BeCu2SiSe4 (Amm2)

BeCu2SiSe4 was built from BeCu2SiSe4 (I-42m; itself a constructed crystal) by rearranging the Be and Si atoms into a pattern of space group Amm2.

VASP relaxed the cell in r2SCAN, with PBE PAW potentials (Be, Si, Cu, Se), a 500 eV cutoff, Gaussian smearing of 0.1 eV. That geometry also served for AM05 (VASP). A copy was also relaxed with PBEsol (GPAW) and the machine-learned potential PET-MAD-S 1.6.

Computing times, on virtual CPUs of a shared Intel Xeon server
Method | k-points | One run
r2SCAN (VASP) | 11×7×7 | not given
r2SCAN (GPAW) | 11×7×7 | 5.2 min on 8 CPUs
PBEsol (GPAW) | 11×7×7 | 4.5 min on 2 CPUs
AM05 (VASP) | 11×7×7 | not given
SCAN (VASP) | 11×7×7 | not given
rMS-RPBEl (VASP) | 11×7×7 | not given
PET-MAD-S 1.6 | n/a | under 1 s on 1 CPU
One run is the wall time to compute the 8-atom cell from scratch, at fixed geometry with those k-points, plus any analysis of its bands, orbitals and charges, which differs between methods.

The density of states is a broadened average over interpolated bands, and can be 20% or more from the value at the Fermi level itself.

Formation energy (eV/atom): r2SCAN gives −0.440, PBEsol gives −0.349, PET-MAD-S 1.6 gives −0.450
Volume per atom (Å³): r2SCAN gives 19.79, PBEsol gives 19.53, PET-MAD-S 1.6 gives 19.77
Bulk modulus (GPa): PET-MAD-S 1.6 gives 69
Density of states within 0.4 eV of E_F (states/eV per atom): r2SCAN gives 0.16, PBEsol gives 0.20, AM05 gives 0.20

It has no band gap in r2SCAN, and the states at the Fermi level are mainly Cu d and Se p.

At 0 K, PET-MAD-S 1.6 finds no imaginary vibration in a supercell of 64 atoms.

The crystal is orthorhombic (Amm2). Its primitive cell in POSCAR format:
BeCu2SiSe4
1.0
2.6667 2.6667 0
-2.6668 2.6668 5.5664
2.6668 -2.6668 5.5664
Be Si Cu Se
1 1 2 4
Direct
0 0.9892 0.9892
0 0.5082 0.5082
0.5 0.984 0.5168
0.5 0.5168 0.984
0 0.874 0.3641
0 0.3641 0.874
0.5 0.3741 0.3741
0.5 0.8896 0.8896